Relaxed structures from a DFT study of interstitial F at the Σ11 (113)[1-10] symmetric tilt grain boundary in fluorite CoSi2

They can include metastable forms and reference structures, such as a clean host or a free molecule. Learned potentials proposed many of the starting structures, and made any amorphous part.

A slab (60 Co, 1 F and 120 Si atoms, net moment 0.2 μB), relaxed in r2SCAN with the first 26 atoms held:
181
Lattice="9.3966 6.233 0 -5.638 6.233 0 0 0 36.9" pbc="T T F"
Si 1.898 6.158 16.86
Si 3.777 12.391 16.86
Si -1.894 6.297 16.988
Si 5.623 6.297 16.988
Co -0.006 2.196 17.152
Co 1.874 8.429 17.152
Si -3.769 4.502 17.34
Si 3.748 4.502 17.34
Si -0.004 4.662 17.339
Si 1.875 10.895 17.339
Co -3.834 6.801 18.39
Co 3.683 6.801 18.39
Co 0.057 6.857 18.439
Co 7.574 6.857 18.439
Si -1.757 2.994 18.504
Si 1.75 2.966 18.503
Si 0.123 9.226 18.504
Si 3.63 9.199 18.503
Si -3.775 4.689 19.567
Si 3.742 4.689 19.567
Si 0.009 4.753 19.599
Si 1.889 10.986 19.599
Si -1.894 6.41 19.857
Si 5.624 6.41 19.857
Si 0.006 0.122 19.954
Si 1.886 6.355 19.954
Si -0.046 3.308 6.503
Si 1.834 9.541 6.503
Co 0.043 5.592 6.836
Co 7.56 5.592 6.836
Si 0.108 7.9 7.226
Si 7.625 7.9 7.226
Si 1.733 1.738 7.259
Si 3.613 7.971 7.258
Si -1.783 6.137 7.972
Si 5.734 6.137 7.973
Si -5.604 6.228 7.971
Si 1.913 6.227 7.971
Co -1.922 8.365 8.243
Co 5.595 8.365 8.243
Co -0.018 2.237 8.615
Co 1.861 8.47 8.615
Si -3.781 4.382 8.699
Si 3.736 4.382 8.699
Si 0.026 4.478 8.771
Si 1.906 10.71 8.771
Si -1.976 2.723 9.588
Si 1.93 2.734 9.623
Si -0.096 8.956 9.588
Si 3.809 8.967 9.623
Co -1.923 5.003 9.905
Co 1.917 5.003 9.946
Co 5.594 5.003 9.905
Co 3.797 11.236 9.946
Si -1.897 7.275 10.334
Si 5.621 7.275 10.334
Si -0.006 0.995 10.457
Si 1.873 7.228 10.457
Si -0.017 5.571 11.12
Si 7.501 5.571 11.12
Si -3.75 5.572 11.176
Si 3.768 5.572 11.176
Co 1.9 1.593 11.616
Co -0.039 7.818 11.599
Co 3.779 7.826 11.616
Co 7.478 7.818 11.598
Si -1.896 3.873 11.955
Si 1.89 3.88 11.966
Si 5.622 3.873 11.955
Si 3.769 10.113 11.966
Si -0.014 2.16 12.794
Si -1.883 8.397 12.834
Si 1.866 8.393 12.794
Si 5.634 8.397 12.834
Co -0.008 4.466 13.11
Co 1.871 10.7 13.11
Co -3.758 4.452 13.177
Co 3.759 4.452 13.177
Si -3.767 6.714 13.621
Si 0 6.715 13.613
Si 3.751 6.714 13.621
Si 7.517 6.715 13.613
Si -1.875 5.024 14.346
Si 1.865 5.026 14.338
Si 5.642 5.024 14.346
Si 3.744 11.259 14.338
Co -0.007 1.048 14.874
Co -1.88 7.261 14.885
Co 1.873 7.281 14.874
Co 5.637 7.261 14.885
Si 3.762 3.315 15.135
Si -0.011 3.357 15.059
Si 5.642 9.548 15.136
Si 1.868 9.59 15.059
Si 1.946 1.595 16.057
Si 3.825 7.828 16.057
Si -0.081 7.85 16.075
Si 7.436 7.85 16.075
Co -1.856 3.929 16.399
Co 1.845 3.879 16.38
Co 5.661 3.929 16.399
Co 3.724 10.113 16.38
Co 1.869 4.016 20.517
Co -1.876 4.079 20.499
Co 5.641 4.078 20.497
Co 3.748 10.249 20.517
Si 1.88 1.737 20.76
Si -0.007 7.999 20.757
Si 3.757 7.972 20.76
Si 7.514 8 20.758
Si -0.012 3.45 21.744
Si 3.765 3.458 21.744
Si 1.865 9.686 21.746
Si 5.643 9.691 21.741
Co -1.881 7.415 21.933
Co 5.638 7.414 21.927
Co 0.001 1.18 21.952
Co 1.873 7.414 21.951
Si -1.886 5.172 22.521
Si 1.878 5.165 22.508
Si 5.63 5.171 22.516
Si 3.755 11.396 22.51
Si 3.76 6.848 23.194
Si -3.755 6.853 23.216
Si -0.008 6.863 23.228
Si 7.513 6.858 23.215
Co -3.764 4.592 23.719
Co 0.002 4.6 23.7
Co 3.754 4.594 23.72
Co 1.873 10.832 23.707
Si 0.002 2.299 24.021
Si -1.89 8.523 24.031
Si 1.863 8.531 24.018
Si 5.63 8.52 24.023
Si -1.873 4.022 24.882
Si 1.872 4.008 24.884
Si 5.639 4.03 24.892
Si 3.748 10.243 24.878
Co 1.861 1.712 25.247
Co 3.729 7.935 25.209
Co 7.532 7.969 25.227
Co -0.001 7.981 25.252
Si -3.77 5.707 25.702
Si 0.029 5.726 25.673
Si 3.745 5.706 25.703
Si 7.542 5.725 25.679
Si 5.636 7.398 26.407
Si -0.019 1.172 26.499
Si -1.884 7.423 26.46
Si 1.865 7.395 26.487
Co 1.843 5.119 26.936
Co -1.823 5.183 26.888
Co 5.689 5.165 26.925
Co 3.722 11.366 26.935
Si 3.716 9.062 27.15
Si 1.858 2.814 27.2
Si -1.872 2.877 27.216
Si 0.003 9.11 27.235
Si -3.686 4.598 27.996
Si 3.812 4.609 27.987
Si 1.826 10.784 28.144
Si -0.07 4.56 28.163
Co 5.589 8.588 28.321
Co 1.879 8.538 28.537
Co -1.896 8.57 28.499
Co -0.039 2.31 28.556
Si -0.005 0.059 28.931
Si -1.889 6.275 28.936
Si 1.831 6.272 28.95
Si 5.661 6.318 28.968
Co 1.925 3.945 29.221
Co 3.798 10.188 29.211
Si -0.026 7.983 29.484
Si 3.812 7.931 29.632
Si 7.403 8.038 29.557
Si 1.851 1.671 29.665
Co 3.73 5.686 29.939
Co -3.777 5.662 29.961
Si 5.802 9.712 30.412
Si 3.81 3.549 30.477
F 3.917 2.928 31.954

A slab (60 Co, 1 F and 120 Si atoms, net moment 1.6 μB), relaxed in r2SCAN with the first 26 atoms held:
181
Lattice="9.3966 6.233 0 -5.638 6.233 0 0 0 36.9" pbc="T T F"
Si 1.898 6.158 16.86
Si 3.777 12.391 16.86
Si -1.894 6.297 16.988
Si 5.623 6.297 16.988
Co -0.006 2.196 17.152
Co 1.874 8.429 17.152
Si -3.769 4.502 17.34
Si 3.748 4.502 17.34
Si -0.004 4.662 17.339
Si 1.875 10.895 17.339
Co -3.834 6.801 18.39
Co 3.683 6.801 18.39
Co 0.057 6.857 18.439
Co 7.574 6.857 18.439
Si -1.757 2.994 18.504
Si 1.75 2.966 18.503
Si 0.123 9.226 18.504
Si 3.63 9.199 18.503
Si -3.775 4.689 19.567
Si 3.742 4.689 19.567
Si 0.009 4.753 19.599
Si 1.889 10.986 19.599
Si -1.894 6.41 19.857
Si 5.624 6.41 19.857
Si 0.006 0.122 19.954
Si 1.886 6.355 19.954
Si -0.046 3.308 6.503
Si 1.834 9.541 6.503
Co 0.043 5.592 6.836
Co 7.561 5.592 6.836
Si 0.107 7.9 7.226
Si 7.625 7.9 7.226
Si 1.733 1.738 7.259
Si 3.612 7.971 7.258
Si -1.784 6.137 7.972
Si 5.735 6.137 7.973
Si -5.604 6.228 7.972
Si 1.913 6.227 7.971
Co -1.922 8.365 8.243
Co 5.595 8.365 8.243
Co -0.019 2.237 8.616
Co 1.861 8.47 8.615
Si -3.781 4.382 8.699
Si 3.736 4.382 8.699
Si 0.026 4.478 8.771
Si 1.906 10.71 8.771
Si -1.977 2.723 9.588
Si 1.93 2.734 9.623
Si -0.097 8.956 9.588
Si 3.809 8.967 9.623
Co -1.923 5.003 9.906
Co 1.917 5.003 9.946
Co 5.594 5.003 9.905
Co 3.797 11.236 9.946
Si -1.897 7.275 10.334
Si 5.62 7.275 10.334
Si -0.006 0.995 10.457
Si 1.873 7.229 10.457
Si -0.017 5.571 11.121
Si 7.501 5.571 11.12
Si -3.75 5.572 11.176
Si 3.767 5.572 11.176
Co 1.9 1.593 11.616
Co -0.039 7.819 11.599
Co 3.779 7.826 11.616
Co 7.478 7.818 11.598
Si -1.896 3.873 11.956
Si 1.89 3.88 11.966
Si 5.621 3.874 11.955
Si 3.769 10.113 11.966
Si -0.014 2.16 12.794
Si -1.883 8.397 12.834
Si 1.866 8.394 12.794
Si 5.634 8.397 12.834
Co -0.008 4.467 13.11
Co 1.871 10.7 13.11
Co -3.758 4.453 13.177
Co 3.759 4.452 13.177
Si -3.767 6.714 13.621
Si 0 6.716 13.613
Si 3.75 6.714 13.621
Si 7.517 6.715 13.613
Si -1.876 5.024 14.346
Si 1.865 5.026 14.338
Si 5.642 5.024 14.346
Si 3.744 11.259 14.338
Co -0.007 1.048 14.874
Co -1.88 7.261 14.885
Co 1.873 7.281 14.874
Co 5.637 7.261 14.885
Si 3.762 3.315 15.136
Si -0.011 3.357 15.059
Si 5.642 9.548 15.135
Si 1.868 9.591 15.059
Si 1.945 1.595 16.057
Si 3.825 7.828 16.057
Si 7.436 7.85 16.075
Si -0.081 7.85 16.075
Co -1.856 3.929 16.399
Co 1.845 3.88 16.38
Co 5.661 3.929 16.399
Co 3.724 10.113 16.38
Co 1.869 4.015 20.516
Co -1.876 4.078 20.498
Co 5.641 4.077 20.497
Co 3.748 10.249 20.518
Si 1.88 1.737 20.76
Si -0.007 7.999 20.758
Si 3.757 7.972 20.761
Si 7.515 7.999 20.76
Si -0.011 3.447 21.742
Si 3.765 3.456 21.742
Si 1.865 9.687 21.748
Si 5.643 9.691 21.742
Co -1.883 7.414 21.933
Co 5.638 7.414 21.927
Co 0.002 1.178 21.956
Co 1.873 7.414 21.951
Si -1.889 5.171 22.519
Si 1.88 5.164 22.507
Si 5.632 5.172 22.516
Si 3.753 11.395 22.51
Si 3.76 6.847 23.197
Si -3.755 6.852 23.22
Si -0.008 6.859 23.225
Si 7.513 6.859 23.218
Co -3.768 4.592 23.72
Co 0.001 4.596 23.692
Co 3.758 4.592 23.717
Co 1.873 10.834 23.708
Si 0.005 2.297 24.026
Si -1.89 8.522 24.033
Si 1.865 8.533 24.018
Si 5.629 8.521 24.024
Si -1.873 4.018 24.873
Si 1.872 4.001 24.875
Si 5.64 4.027 24.898
Si 3.746 10.244 24.886
Co 3.73 7.935 25.213
Co -0.001 7.978 25.246
Co 7.53 7.971 25.232
Co 1.867 1.71 25.256
Si -3.78 5.708 25.701
Si 0.029 5.721 25.668
Si 3.749 5.701 25.705
Si 7.536 5.727 25.683
Si 5.633 7.408 26.416
Si -0.019 1.179 26.504
Si -1.872 7.428 26.485
Si 1.862 7.39 26.48
Co 1.854 5.104 26.909
Co -1.834 5.179 26.867
Co 5.684 5.172 26.927
Co 3.712 11.372 26.945
Si 1.887 2.808 27.212
Si -1.873 2.882 27.219
Si 0.007 9.112 27.23
Si 3.696 9.067 27.16
Si -3.691 4.622 28.002
Si 3.821 4.597 28.03
Si -0.083 4.593 28.168
Si 1.811 10.767 28.156
Co 5.577 8.615 28.331
Co 1.833 8.523 28.539
Co -1.833 8.557 28.545
Co -0.028 2.322 28.558
Si 0.003 0.079 28.933
Si -1.888 6.279 28.899
Si 1.864 6.292 28.855
Si 5.619 6.356 28.926
Co 1.89 3.968 29.204
Co 3.788 10.214 29.227
Si 7.402 8.05 29.553
Si 1.88 1.702 29.706
Si -0.006 7.965 29.682
Si 3.792 7.966 29.652
Co -3.772 5.692 29.967
Co 3.694 5.75 29.96
Si 5.819 9.747 30.409
Si 3.796 3.608 30.462
F 0.093 7.582 31.246

A slab (60 Co, 1 F and 120 Si atoms, net moment 1.2 μB), relaxed in r2SCAN with the first 26 atoms held:
181
Lattice="9.3966 6.233 0 -5.638 6.233 0 0 0 36.9" pbc="T T F"
Si 1.898 6.158 16.86
Si 3.777 12.391 16.86
Si -1.894 6.297 16.988
Si 5.623 6.297 16.988
Co -0.006 2.196 17.152
Co 1.874 8.429 17.152
Si -3.769 4.502 17.34
Si 3.748 4.502 17.34
Si -0.004 4.662 17.339
Si 1.875 10.895 17.339
Co -3.834 6.801 18.39
Co 3.683 6.801 18.39
Co 0.057 6.857 18.439
Co 7.574 6.857 18.439
Si -1.757 2.994 18.504
Si 1.75 2.966 18.503
Si 0.123 9.226 18.504
Si 3.63 9.199 18.503
Si -3.775 4.689 19.567
Si 3.742 4.689 19.567
Si 0.009 4.753 19.599
Si 1.889 10.986 19.599
Si -1.894 6.41 19.857
Si 5.624 6.41 19.857
Si 0.006 0.122 19.954
Si 1.886 6.355 19.954
F 1.744 9.53 4.969
Si 0.119 3.313 6.485
Si 1.642 9.986 6.501
Co 0.042 5.573 6.853
Si -1.648 1.869 7.149
Co 7.29 5.859 7.056
Si 1.741 1.673 7.309
Si -0.041 7.803 7.294
Si 3.751 7.859 7.28
Si -0.004 0.013 7.941
Si 5.322 5.96 7.947
Si -1.838 6.109 7.972
Si 1.88 6.177 7.975
Co 5.703 8.238 8.188
Co 1.891 8.538 8.199
Co -1.931 8.353 8.332
Co 0.01 2.276 8.654
Si -3.756 4.303 8.685
Si 3.717 4.36 8.771
Si 0.014 4.487 8.797
Si 1.878 10.764 8.858
Si 3.795 8.95 9.548
Si -1.951 2.701 9.614
Si -0.021 8.949 9.567
Si 1.924 2.757 9.67
Co -1.945 4.977 9.931
Co 3.821 11.205 9.9
Co 5.601 4.964 9.993
Co 1.901 5.064 9.959
Si 5.632 7.245 10.341
Si 1.873 7.326 10.335
Si -1.893 7.258 10.367
Si 0.006 0.985 10.454
Si -0.026 5.574 11.134
Si 7.52 5.561 11.148
Si -3.76 5.577 11.186
Si 3.753 5.575 11.197
Co 1.901 1.594 11.64
Co -0.005 7.823 11.57
Co 3.756 7.847 11.554
Co 7.485 7.798 11.609
Si -1.899 3.86 11.971
Si 1.889 3.889 11.977
Si 5.628 3.857 11.997
Si 3.767 10.119 11.951
Si -0.013 2.158 12.801
Si -1.865 8.396 12.824
Si 1.877 8.392 12.784
Si 5.62 8.387 12.811
Co -0.012 4.464 13.119
Co 1.884 10.697 13.13
Co -3.765 4.445 13.177
Co 3.758 4.454 13.19
Si -3.764 6.709 13.632
Si 0.006 6.72 13.597
Si 3.749 6.729 13.589
Si 7.517 6.713 13.628
Si -1.877 5.025 14.348
Si 1.863 5.029 14.34
Si 3.75 11.259 14.347
Si 5.644 5.027 14.352
Co -0.007 1.046 14.88
Co -1.873 7.261 14.88
Co 1.877 7.28 14.87
Co 5.63 7.264 14.878
Si 3.764 3.31 15.142
Si -0.013 3.355 15.064
Si 5.638 9.545 15.134
Si 1.872 9.584 15.065
Si 1.949 1.597 16.056
Si -0.078 7.848 16.075
Si 3.823 7.827 16.057
Si 7.431 7.851 16.074
Co -1.857 3.928 16.399
Co 1.845 3.88 16.381
Co 5.661 3.929 16.402
Co 3.725 10.111 16.386
Co 1.869 4.016 20.518
Co -1.876 4.078 20.499
Co 5.641 4.078 20.499
Co 3.748 10.249 20.518
Si 1.879 1.739 20.76
Si -0.006 7.999 20.758
Si 3.758 7.971 20.759
Si 7.511 8 20.758
Si -0.013 3.453 21.746
Si 3.764 3.459 21.744
Si 1.867 9.686 21.746
Si 5.643 9.692 21.745
Co -0.004 1.18 21.95
Co -1.882 7.415 21.931
Co 1.876 7.413 21.95
Co 5.636 7.415 21.93
Si -1.888 5.171 22.521
Si 1.877 5.164 22.509
Si 5.63 5.171 22.52
Si 3.756 11.397 22.509
Si -3.758 6.849 23.204
Si 3.76 6.849 23.203
Si -0.006 6.862 23.22
Si 7.511 6.861 23.221
Co -3.765 4.593 23.724
Co -0.001 4.602 23.704
Co 3.752 4.593 23.724
Co 1.878 10.835 23.704
Si -0.01 2.302 24.013
Si -1.891 8.521 24.03
Si 1.87 8.535 24.013
Si 5.626 8.521 24.029
Si -1.874 4.028 24.89
Si 1.869 4.01 24.887
Si 5.643 4.028 24.89
Si 3.748 10.243 24.887
Co 1.843 1.705 25.225
Co 3.723 7.938 25.224
Co 0.012 7.976 25.238
Co 7.529 7.976 25.238
Si -3.77 5.706 25.711
Si 0.033 5.729 25.675
Si 3.747 5.705 25.711
Si 7.55 5.729 25.675
Si -1.886 7.408 26.418
Si 5.631 7.408 26.418
Si -0.024 1.167 26.505
Si 1.855 7.4 26.505
Co 1.842 5.126 26.946
Co -1.815 5.177 26.904
Co 5.702 5.177 26.904
Co 3.721 11.359 26.946
Si 1.808 2.825 27.175
Si -1.876 2.875 27.232
Si 0.003 9.108 27.232
Si 3.688 9.057 27.175
Si -3.681 4.613 28.012
Si 3.836 4.613 28.012
Si -0.068 4.551 28.167
Si 1.812 10.784 28.166
Co -1.944 8.599 28.337
Co 5.573 8.599 28.337
Co -0.043 2.299 28.575
Co 1.837 8.532 28.575
Si 0.01 0.061 28.933
Si -1.862 6.331 28.938
Si 1.89 6.294 28.933
Si 5.655 6.331 28.938
Co 1.912 3.967 29.229
Co 3.792 10.201 29.229
Si 1.911 1.695 29.65
Si 3.79 7.928 29.65
Si -0.124 8.047 29.569
Si 7.393 8.047 29.569
Co -3.762 5.688 29.964
Co 3.756 5.688 29.964
Si 3.923 3.505 30.415
Si 5.802 9.738 30.415

A slab (60 Co and 120 Si atoms, net moment 1.2 μB), relaxed in r2SCAN with the first 26 atoms held:
180
Lattice="9.3966 6.233 0 -5.638 6.233 0 0 0 36.9" pbc="T T F"
Si 1.898 6.158 16.86
Si 3.777 12.391 16.86
Si -1.894 6.297 16.988
Si 5.623 6.297 16.988
Co -0.006 2.196 17.152
Co 1.874 8.429 17.152
Si -3.769 4.502 17.34
Si 3.748 4.502 17.34
Si -0.004 4.662 17.339
Si 1.875 10.895 17.339
Co -3.834 6.801 18.39
Co 3.683 6.801 18.39
Co 0.057 6.857 18.439
Co 7.574 6.857 18.439
Si -1.757 2.994 18.504
Si 1.75 2.966 18.503
Si 0.123 9.226 18.504
Si 3.63 9.199 18.503
Si -3.775 4.689 19.567
Si 3.742 4.689 19.567
Si 0.009 4.753 19.599
Si 1.889 10.986 19.599
Si -1.894 6.41 19.857
Si 5.624 6.41 19.857
Si 0.006 0.122 19.954
Si 1.886 6.355 19.954
Si 0.106 3.349 6.48
Si 1.444 9.911 6.531
Co 0.042 5.617 6.834
Co 7.301 5.84 6.983
Si -1.655 1.845 7.107
Si -0.01 7.896 7.214
Si 1.757 1.7 7.294
Si 3.748 7.84 7.316
Si 9.365 6.26 7.94
Si 5.399 5.978 8.016
Si -1.816 6.151 7.971
Si 1.855 6.201 7.996
Co 5.709 8.256 8.191
Co -1.921 8.389 8.317
Co 1.915 8.497 8.321
Co 0.01 2.28 8.617
Si -3.755 4.305 8.684
Si 3.722 4.392 8.771
Si 0.009 4.5 8.775
Si 1.864 10.75 8.812
Si -1.938 2.706 9.605
Si -0.023 8.95 9.579
Si 3.813 8.953 9.572
Si 1.924 2.751 9.658
Co -1.946 4.991 9.907
Co 3.817 11.214 9.88
Co 1.887 5.048 9.961
Co 5.601 4.968 10.029
Si 0.006 0.998 10.434
Si -1.891 7.272 10.352
Si 1.874 7.312 10.365
Si 5.636 7.253 10.351
Si -0.033 5.572 11.128
Si 7.53 5.561 11.133
Si -3.764 5.576 11.171
Si 3.74 5.577 11.197
Co 1.901 1.59 11.63
Co -0.015 7.814 11.582
Co 3.766 7.846 11.573
Co 7.492 7.804 11.605
Si 3.768 10.123 11.944
Si 5.624 3.847 12.01
Si -1.898 3.866 11.956
Si 1.887 3.882 11.978
Si -0.01 2.156 12.797
Si -1.872 8.393 12.826
Si 1.876 8.391 12.786
Si 5.629 8.389 12.817
Co -0.014 4.463 13.114
Co 1.887 10.697 13.123
Co -3.763 4.449 13.167
Co 3.751 4.451 13.194
Si -3.764 6.711 13.627
Si 0.003 6.717 13.604
Si 3.751 6.726 13.597
Si 7.518 6.714 13.623
Si -1.878 5.024 14.345
Si 1.859 5.029 14.342
Si 3.752 11.26 14.342
Si 5.645 5.028 14.35
Co -0.006 1.046 14.878
Co -1.875 7.26 14.883
Co 1.876 7.281 14.871
Co 5.634 7.265 14.882
Si 3.762 3.309 15.144
Si -0.014 3.355 15.062
Si 5.64 9.548 15.13
Si 1.872 9.586 15.062
Si 1.947 1.595 16.057
Si -0.079 7.848 16.076
Si 3.824 7.827 16.057
Si 7.433 7.851 16.074
Co -1.857 3.93 16.398
Co 1.844 3.88 16.382
Co 5.661 3.928 16.4
Co 3.725 10.112 16.383
Co 1.868 4.016 20.518
Co -1.876 4.078 20.499
Co 5.641 4.078 20.499
Co 3.748 10.249 20.517
Si 1.879 1.738 20.76
Si -0.006 7.999 20.758
Si 3.758 7.971 20.759
Si 7.512 8 20.758
Si -0.013 3.453 21.746
Si 3.764 3.459 21.744
Si 1.866 9.686 21.745
Si 5.643 9.692 21.745
Co -0.003 1.18 21.95
Co -1.881 7.415 21.931
Co 1.876 7.413 21.95
Co 5.636 7.415 21.93
Si -1.888 5.171 22.521
Si 1.877 5.164 22.509
Si 5.63 5.171 22.52
Si 3.756 11.396 22.509
Si -3.757 6.849 23.203
Si 3.76 6.849 23.203
Si -0.006 6.862 23.221
Si 7.511 6.861 23.221
Co -3.765 4.593 23.724
Co -0.001 4.602 23.704
Co 3.752 4.593 23.724
Co 1.878 10.835 23.704
Si -0.01 2.302 24.013
Si -1.891 8.521 24.029
Si 1.87 8.535 24.013
Si 5.626 8.521 24.029
Si -1.874 4.028 24.89
Si 1.869 4.01 24.887
Si 5.643 4.028 24.89
Si 3.748 10.242 24.887
Co 1.843 1.705 25.224
Co 3.723 7.938 25.224
Co 0.012 7.976 25.238
Co 7.529 7.976 25.238
Si -3.77 5.705 25.711
Si 0.033 5.729 25.675
Si 3.747 5.705 25.711
Si 7.55 5.729 25.675
Si -1.886 7.408 26.417
Si 5.631 7.408 26.418
Si -0.024 1.167 26.505
Si 1.855 7.4 26.505
Co 1.842 5.126 26.946
Co -1.815 5.177 26.904
Co 5.702 5.177 26.904
Co 3.721 11.359 26.946
Si 1.808 2.824 27.175
Si -1.876 2.875 27.232
Si 0.004 9.108 27.232
Si 3.688 9.057 27.175
Si -3.681 4.613 28.012
Si 3.836 4.613 28.012
Si -0.068 4.551 28.167
Si 1.812 10.784 28.166
Co -1.944 8.599 28.337
Co 5.573 8.599 28.337
Co -0.043 2.299 28.575
Co 1.837 8.532 28.575
Si 0.01 0.061 28.933
Si -1.862 6.331 28.938
Si 1.89 6.294 28.933
Si 5.655 6.331 28.938
Co 1.912 3.968 29.229
Co 3.792 10.201 29.229
Si 1.911 1.695 29.65
Si 3.79 7.928 29.65
Si -0.124 8.046 29.569
Si 7.393 8.046 29.569
Co -3.761 5.688 29.964
Co 3.756 5.688 29.964
Si 3.922 3.505 30.415
Si 5.802 9.738 30.415

A slab (60 Co, 1 F and 120 Si atoms, net moment 0.2 μB), relaxed in r2SCAN with the first 26 atoms held:
181
Lattice="9.3966 6.233 0 -5.638 6.233 0 0 0 36.9" pbc="T T F"
Si 1.898 6.158 16.86
Si 3.777 12.391 16.86
Si -1.894 6.297 16.988
Si 5.623 6.297 16.988
Co -0.006 2.196 17.152
Co 1.874 8.429 17.152
Si -3.769 4.502 17.34
Si 3.748 4.502 17.34
Si -0.004 4.662 17.339
Si 1.875 10.895 17.339
Co -3.834 6.801 18.39
Co 3.683 6.801 18.39
Co 0.057 6.857 18.439
Co 7.574 6.857 18.439
Si -1.757 2.994 18.504
Si 1.75 2.966 18.503
Si 0.123 9.226 18.504
Si 3.63 9.199 18.503
Si -3.775 4.689 19.567
Si 3.742 4.689 19.567
Si 0.009 4.753 19.599
Si 1.889 10.986 19.599
Si -1.894 6.41 19.857
Si 5.624 6.41 19.857
Si 0.006 0.122 19.954
Si 1.886 6.355 19.954
F 1.876 1.442 5.573
Si -0.422 3.667 6.542
Si 1.964 9.581 6.483
Co 7.562 5.622 6.832
Co -0.225 5.841 6.962
Si 0.187 8.089 7.144
Si 1.877 1.592 7.172
Si 7.519 7.898 7.201
Si 3.627 7.943 7.295
Si 1.827 6.269 7.94
Si -2.115 5.999 8.028
Si 5.712 6.159 7.975
Si 3.744 12.446 8.006
Co -1.853 8.252 8.234
Co 0.08 2.264 8.291
Co 5.605 8.395 8.308
Co 1.878 8.523 8.625
Si 3.749 4.291 8.659
Si -3.796 4.402 8.76
Si -0.015 4.519 8.804
Si 1.895 10.743 8.771
Si -1.882 2.718 9.565
Si 1.934 2.728 9.581
Si -0.072 8.942 9.619
Si 3.806 8.988 9.652
Co 1.932 4.992 9.878
Co 5.566 4.995 9.895
Co -1.917 4.967 10.024
Co 3.768 11.284 9.964
Si 5.629 7.277 10.348
Si 0.006 1.087 10.35
Si -1.889 7.248 10.357
Si 1.88 7.235 10.438
Si 0.007 5.563 11.134
Si 7.48 5.574 11.125
Si -3.774 5.58 11.2
Si 3.751 5.579 11.167
Co 1.885 1.615 11.586
Co -0.026 7.804 11.616
Co 3.782 7.827 11.627
Co 7.507 7.816 11.573
Si 1.889 3.892 11.938
Si -1.893 3.851 12.004
Si 5.619 3.869 11.952
Si 3.769 10.119 11.976
Si -0.005 2.16 12.787
Si -1.889 8.392 12.821
Si 1.871 8.391 12.799
Si 5.65 8.395 12.823
Co 0.008 4.464 13.123
Co 1.866 10.696 13.111
Co -3.764 4.451 13.196
Co 3.754 4.454 13.165
Si -3.768 6.723 13.602
Si 0 6.713 13.627
Si 3.754 6.714 13.624
Si 7.521 6.718 13.597
Si 1.873 5.027 14.342
Si 5.639 5.024 14.342
Si 3.738 11.261 14.342
Si -1.872 5.027 14.352
Co -0.006 1.047 14.872
Co -1.884 7.265 14.884
Co 1.875 7.28 14.878
Co 5.643 7.26 14.879
Si 3.76 3.316 15.129
Si -0.009 3.353 15.062
Si 5.641 9.543 15.143
Si 1.867 9.589 15.06
Si 1.943 1.595 16.056
Si 3.828 7.829 16.056
Si 7.437 7.848 16.075
Si -0.083 7.852 16.074
Co -1.856 3.927 16.401
Co 1.845 3.879 16.383
Co 5.66 3.93 16.397
Co 3.724 10.113 16.383
Co 1.869 4.016 20.518
Co -1.876 4.078 20.499
Co 5.641 4.078 20.499
Co 3.748 10.249 20.518
Si 1.878 1.738 20.759
Si -0.006 8 20.758
Si 3.758 7.971 20.76
Si 7.511 7.999 20.758
Si -0.013 3.453 21.745
Si 3.764 3.459 21.745
Si 1.866 9.686 21.745
Si 5.643 9.693 21.744
Co -0.004 1.18 21.95
Co -1.881 7.415 21.93
Co 1.876 7.413 21.95
Co 5.636 7.415 21.93
Si -1.888 5.171 22.521
Si 1.877 5.164 22.509
Si 5.63 5.171 22.52
Si 3.756 11.397 22.509
Si -3.757 6.849 23.203
Si 3.76 6.849 23.204
Si -0.006 6.862 23.221
Si 7.511 6.862 23.22
Co -3.765 4.594 23.724
Co -0.001 4.602 23.703
Co 3.752 4.594 23.724
Co 1.878 10.835 23.703
Si -0.01 2.302 24.013
Si -1.891 8.522 24.03
Si 1.87 8.535 24.013
Si 5.626 8.522 24.03
Si -1.874 4.028 24.89
Si 1.869 4.01 24.886
Si 5.643 4.028 24.89
Si 3.748 10.243 24.886
Co 1.844 1.705 25.225
Co 3.723 7.938 25.225
Co 0.012 7.976 25.238
Co 7.529 7.976 25.238
Si -3.77 5.706 25.711
Si 0.033 5.729 25.675
Si 3.747 5.706 25.711
Si 7.55 5.729 25.675
Si -1.886 7.408 26.418
Si 5.631 7.408 26.418
Si -0.024 1.167 26.504
Si 1.855 7.4 26.504
Co 1.842 5.126 26.945
Co -1.815 5.177 26.904
Co 5.702 5.177 26.904
Co 3.721 11.359 26.945
Si 1.808 2.824 27.177
Si -1.876 2.875 27.232
Si 0.004 9.108 27.232
Si 3.687 9.057 27.177
Si -3.681 4.614 28.015
Si 3.836 4.614 28.015
Si -0.067 4.55 28.167
Si 1.812 10.783 28.167
Co -1.944 8.599 28.337
Co 5.573 8.599 28.337
Co -0.043 2.297 28.574
Co 1.836 8.53 28.574
Si 0.012 0.06 28.933
Si -1.862 6.332 28.939
Si 1.891 6.293 28.933
Si 5.655 6.332 28.939
Co 1.913 3.968 29.231
Co 3.792 10.201 29.231
Si -0.124 8.045 29.567
Si 7.394 8.045 29.567
Si 1.912 1.696 29.654
Si 3.791 7.929 29.654
Co -3.76 5.688 29.97
Co 3.757 5.688 29.969
Si 3.923 3.504 30.416
Si 5.802 9.737 30.416
